Relaxed crystal structures

Y2Cu7 (R-3m), relaxed in r2SCAN:
{"group": "R-3m", "cell": {"a": 5.056, "c": 37.132}, "sites": [["Y", "6c", 0, 0, 0.3523], ["Y", "6c", 0, 0, 0.4494], ["Cu", "3a", 0, 0, 0], ["Cu", "6c", 0, 0, 0.112], ["Cu", "6c", 0, 0, 0.2215], ["Cu", "9d", 0.5, 0, 0.5], ["Cu", "18h", 0.1661, 0.8339, 0.7242]]}

Y2Cu17 (R-3m), relaxed in r2SCAN:
{"group": "R-3m", "cell": {"a": 8.448, "c": 12.36}, "sites": [["Y", "6c", 0, 0, 0.3419], ["Cu", "6c", 0, 0, 0.0977], ["Cu", "9d", 0.5, 0, 0.5], ["Cu", "18f", 0.2943, 0, 0], ["Cu", "18h", 0.1662, 0.8338, 0.1789]]}

Y2Cu3 (Cmcm), relaxed in r2SCAN:
{"group": "Cmcm", "cell": {"a": 3.647, "b": 25.513, "c": 4.215}, "sites": [["Y", "4c", 0, 0.0701, 0.25], ["Y", "4c", 0, 0.7976, 0.25], ["Cu", "4c", 0, 0.3835, 0.25], ["Cu", "4c", 0, 0.4772, 0.25], ["Cu", "4c", 0, 0.6697, 0.25]]}

YCu2 (Imma), relaxed in r2SCAN:
{"group": "Imma", "cell": {"a": 4.249, "b": 6.867, "c": 7.274}, "sites": [["Y", "4e", 0, 0.25, 0.0416], ["Cu", "8h", 0, 0.0504, 0.6653]]}

Y3Cu11 (Immm), relaxed in r2SCAN:
{"group": "Immm", "cell": {"a": 4.096, "b": 8.708, "c": 12.129}, "sites": [["Y", "2a", 0, 0, 0], ["Y", "4i", 0, 0, 0.3073], ["Cu", "2d", 0.5, 0, 0.5], ["Cu", "4h", 0, 0.2088, 0.5], ["Cu", "8l", 0, 0.2803, 0.1203], ["Cu", "8l", 0, 0.3547, 0.3246]]}

Y3Cu5 (Cmcm), relaxed in r2SCAN:
{"group": "Cmcm", "cell": {"a": 4.112, "b": 9.995, "c": 14.641}, "sites": [["Y", "4c", 0, 0.1244, 0.25], ["Y", "8f", 0, 0.4051, 0.1009], ["Cu", "4c", 0, 0.8321, 0.25], ["Cu", "8f", 0, 0.112, 0.0406], ["Cu", "8f", 0, 0.2981, 0.6036]]}

Y3Cu2 (Cmmm), relaxed in r2SCAN:
{"group": "Cmmm", "cell": {"a": 4.491, "b": 14.068, "c": 3.828}, "sites": [["Y", "2a", 0, 0, 0], ["Y", "4j", 0, 0.3525, 0.5], ["Cu", "4i", 0, 0.204, 0]]}
